Relaxed structures from a DFT study of these cases:
- TiCl4 adsorbed on a full inhibitor layer of acetic acid (bound by AcOH + OH* → C2H3O2* + H2O; 4.1 per nm²) on amorphous TiO2 with 4.1 OH per nm²
- the reaction [C2H3O2]* + TiCl4 → Cl* + [C2H3O2]TiCl3* at a full inhibitor layer of acetic acid (bound by AcOH + OH* → C2H3O2* + H2O; 4.1 per nm²) on amorphous TiO2 with 4.1 OH per nm²
- TiCl4 adsorbed on a full inhibitor layer of acetic acid (bound by AcOH + OH* → C2H3O2* + H2O; 4.1 per nm²), less one molecule per cell, on amorphous TiO2 with 4.1 OH per nm²
- the reaction O-H* + TiCl4 → O-TiCl3* + HCl at a full inhibitor layer of acetic acid (bound by AcOH + OH* → C2H3O2* + H2O; 4.1 per nm²), less one molecule per cell, on amorphous TiO2 with 4.1 OH per nm²
- the reaction [C2H3O2]* + TiCl4 → Cl* + [C2H3O2]TiCl3* at a full inhibitor layer of acetic acid (bound by AcOH + OH* → C2H3O2* + H2O; 4.1 per nm²), less one molecule per cell, on amorphous TiO2 with 4.1 OH per nm²

They can include metastable forms and reference structures, such as a clean host or a free molecule. Learned potentials proposed many of the starting structures, and made any amorphous part.

A slab (C10H16O80Ti36), relaxed in r2SCAN+rVV10 with the first 47 atoms held:
142
Lattice="13 0 0 -6.5 11.2583 0 0 0 27.5" pbc="T T F"
O 7.145 3.862 6
O -3.152 5.491 6.403
O 4.19 3.112 6.476
O 3.922 0.177 6.751
Ti 8.773 4.061 6.781
O -2.293 8.465 6.923
O 9.6 2.466 7.042
Ti 5.65 3.967 7.069
Ti -2.344 6.75 7.476
Ti 3.905 1.723 7.724
O 5.365 5.664 7.66
Ti -2.189 10.043 7.885
O -0.652 6.258 7.987
Ti 9.406 1.253 8.396
O 8.118 4.448 8.43
O 4.618 8.38 8.356
O 4.009 11.092 8.418
O 5.609 2.754 8.466
O 7.615 0.843 8.588
O 2.293 1.978 8.579
O -0.467 9.516 8.633
O -3.709 9.711 8.83
Ti 5.281 6.845 9.042
O 4.681 0.531 9.054
O -3.212 6.684 9.059
O 7.301 7.459 9.077
O 1.489 4.777 9.332
O 6.505 10.214 9.357
Ti 4.756 9.804 9.48
Ti 6.247 1.338 9.596
Ti 8.244 5.801 9.605
Ti 0.101 5.889 9.558
Ti -5.105 9.102 9.731
O 9.809 2.031 9.945
O 3.756 6.204 9.909
Ti 1.299 1.832 10.098
Ti 0.307 9.35 10.187
O 2.165 9.78 10.227
O -0.526 1.768 10.281
O 6.402 5.481 10.282
O 0.693 7.411 10.531
Ti 2.87 4.807 10.566
O -1.097 5.112 10.661
O 4.293 3.589 10.766
O 5.373 8.192 10.752
O -0.17 11.157 10.923
O 1.778 0.325 10.963
O 8.953 4.973 11.126
Ti 10.961 1.425 11.196
O 6.764 2.583 11.18
O 4.349 10.741 11.241
O 1.828 3.09 11.312
O -1.357 8.94 11.3
Ti 5.792 4.271 11.448
O -4.361 8.712 11.396
Ti -2.414 4.836 11.859
Ti 2.639 10.231 11.93
O 1.96 5.511 12.096
O 8.821 0.807 12.209
O 10.854 2.945 12.255
O 4.698 5.741 12.289
Ti 1.563 7.327 12.273
Ti -2.831 8.535 12.294
O 0.928 9.33 12.337
Ti 5.17 7.673 12.422
O 3.152 8.162 12.357
O -2.454 6.704 12.499
Ti 2.317 0.195 12.729
Ti -0.677 10.371 12.679
Ti 7.474 1.867 12.796
O -2.582 10.539 12.787
O 6.857 7.226 12.978
Ti 1.831 3.506 13.168
O 6.12 4.039 13.405
O 6.31 0.704 13.48
O 5.537 9.296 13.497
O 11.443 0.949 13.598
O 2.302 1.782 13.583
O 0.18 3.714 13.698
O -5.18 10.391 13.703
O -2.268 4.689 13.792
O -3.708 8.167 14.046
Ti 7.449 8.576 14.037
O 3.018 10.073 13.971
Ti -1.427 2.84 14.121
Ti 4.639 5.157 14.065
O 1.235 7.357 14.108
O -0.9 9.057 14.108
O 8.193 2.721 14.302
O 3.129 4.281 14.282
Ti -2.997 6.322 14.337
O 4.263 7.05 14.355
Ti 4.767 10.647 14.522
O 8.383 5.623 14.803
Ti 2.926 8.379 14.803
Ti 7.21 4.3 15.141
Ti -0.266 7.872 15.281
O 0.006 2.026 15.547
O -1.695 6.811 15.496
H 4.062 1.061 15.649
O 10.564 2.866 15.607
O 5.732 5.463 15.618
O 5.828 2.771 15.734
O 6.868 8.086 15.718
O 6.176 11.079 15.797
O 4.292 8.992 15.877
H -1.352 10.916 15.87
C 0.325 0.914 15.994
O 1.408 9.185 15.972
O 10.07 0.304 16.134
C 6.067 1.583 16.059
Ti 8.917 2.287 16.106
Ti 5.314 7.347 16.149
C 4.902 0.66 16.211
O 7.241 1.122 16.286
H 2.181 0.006 16.402
O 2.91 6.946 16.398
O 0.741 6.512 16.61
O 8.107 3.734 16.678
C 1.544 0.769 16.85
C 1.94 6.23 16.826
H 2.079 1.71 16.933
H 2.685 4.267 16.894
O -0.465 8.954 17.023
C 0.742 9.309 17.062
H 4.631 0.599 17.269
C 10.204 0.51 17.386
C 2.3 5.004 17.605
H 1.258 0.4 17.837
O 9.538 1.466 17.886
H 4.83 10.001 17.861
O 5.33 7.18 17.964
H 1.429 4.6 18.113
H 3.105 5.235 18.303
C 1.371 9.805 18.304
H 1.415 10.895 18.252
C 4.598 10.977 18.275
H 12.026 0.283 18.393
H 6.175 7.148 18.425
H 2.385 9.414 18.375
H 0.776 9.512 19.165
H 4.14 10.907 19.26

A slab (C10Cl4H16O80Ti37), relaxed in r2SCAN+rVV10 with the first 47 atoms held:
147
Lattice="13 0 0 -6.5 11.2583 0 0 0 30" pbc="T T F"
O 7.145 3.862 6
O -3.152 5.491 6.403
O 4.19 3.112 6.476
O 3.922 0.177 6.751
Ti 8.773 4.061 6.781
O -2.293 8.465 6.923
O 9.6 2.466 7.042
Ti 5.65 3.967 7.07
Ti -2.344 6.75 7.475
Ti 3.905 1.723 7.724
O 5.365 5.664 7.66
Ti -2.189 10.043 7.885
O -0.652 6.258 7.987
Ti 9.406 1.253 8.396
O 8.118 4.448 8.43
O 4.618 8.38 8.356
O 4.009 11.092 8.418
O 5.609 2.754 8.466
O 7.615 0.843 8.588
O 2.293 1.978 8.579
O -0.467 9.516 8.633
O -3.709 9.711 8.83
Ti 5.281 6.845 9.042
O 4.681 0.531 9.054
O -3.212 6.684 9.059
O 7.301 7.459 9.077
O 1.489 4.777 9.332
O 6.505 10.214 9.357
Ti 4.756 9.804 9.48
Ti 6.247 1.338 9.596
Ti 8.244 5.801 9.605
Ti 0.101 5.889 9.558
Ti -5.105 9.102 9.731
O 9.809 2.031 9.945
O 3.756 6.204 9.909
Ti 1.299 1.832 10.098
Ti 0.307 9.35 10.187
O 2.165 9.78 10.227
O -0.526 1.768 10.281
O 6.402 5.481 10.282
O 0.693 7.411 10.531
Ti 2.87 4.807 10.566
O -1.097 5.112 10.661
O 4.293 3.589 10.766
O 5.373 8.192 10.752
O -0.17 11.157 10.923
O 1.778 0.325 10.963
O 6.787 2.588 11.076
O 8.967 5.003 11.141
Ti 10.962 1.457 11.204
O 4.343 10.777 11.247
O 1.832 3.089 11.337
O -1.359 8.941 11.296
Ti 5.798 4.231 11.428
O -4.359 8.707 11.397
Ti -2.404 4.868 11.873
Ti 2.613 10.331 11.926
O 8.732 0.84 12.149
O 2.013 5.516 12.114
O 10.918 2.991 12.263
Ti 1.588 7.335 12.254
Ti -2.829 8.55 12.29
O 0.939 9.333 12.337
O 4.828 5.718 12.368
Ti 5.226 7.647 12.432
O -2.399 6.729 12.528
O 3.191 8.127 12.454
Ti 2.333 0.213 12.735
Ti -0.668 10.391 12.658
Ti 7.347 1.94 12.784
O -2.587 10.528 12.785
O 6.919 7.23 13.02
Ti 1.927 3.529 13.191
O 6.056 3.753 13.316
O 6.212 0.74 13.451
O 5.58 9.314 13.468
O 11.451 1.01 13.606
O 2.366 1.801 13.6
O 0.261 3.724 13.731
O -5.156 10.419 13.727
O -2.226 4.724 13.82
O 3.055 10.113 13.912
O 8.379 2.639 14.126
Ti -1.379 2.898 14.13
Ti 4.92 5.029 14.11
O 1.275 7.374 14.094
O -3.689 8.165 14.074
Ti 7.471 8.601 14.071
O -0.872 9.087 14.12
O 3.33 4.275 14.262
Ti -2.879 6.375 14.388
O 4.39 7.046 14.388
Ti 4.789 10.659 14.467
Ti 2.997 8.332 14.656
O 8.574 5.66 15.144
Ti -0.184 7.955 15.285
O -1.586 6.836 15.515
O -0.029 2.053 15.565
O 10.556 2.971 15.641
O 6.845 8.094 15.731
H 4.552 1.43 15.803
Ti 8.903 2.326 15.795
O 5.813 5.503 15.849
O 4.284 9.101 15.826
H -1.44 11.01 15.751
O 6.154 11.106 15.802
O 1.49 9.187 15.912
C 0.3 0.938 16.004
O 7.313 0.998 15.985
O 10.02 0.473 16.097
Ti 5.22 7.498 16.217
O 2.987 6.995 16.337
C 5 0.625 16.396
H 2.259 1.553 16.533
Ti 7.549 5.324 16.499
O 0.832 6.553 16.623
C 6.362 1.084 16.801
C 2.032 6.3 16.843
C 1.516 0.836 16.873
O 7.976 3.571 16.923
H -4.59 11.08 16.862
O -0.345 9.02 17.032
H 2.889 4.394 17.077
C 0.897 9.251 17.05
H 4.387 0.432 17.272
C 10.042 0.626 17.358
C 2.43 5.154 17.716
O 9.245 1.505 17.82
H 1.242 1.095 17.899
H 4.816 10.244 17.879
O 6.496 1.58 17.965
O 5.201 7.402 18.03
Cl 8.338 6.699 18.082
H 1.564 4.736 18.22
H 2.672 9.268 18.203
C 1.618 9.511 18.314
C 4.47 11.191 18.281
H 11.83 0.595 18.414
H 3.193 5.478 18.425
H 6.021 7.32 18.536
H 1.5 10.562 18.592
Ti 7.851 2.735 18.881
H 1.16 8.924 19.109
H 3.998 11.082 19.256
Cl 6.273 4.248 19.363
Cl 9.656 3.872 19.534
Cl 7.767 1.335 20.614
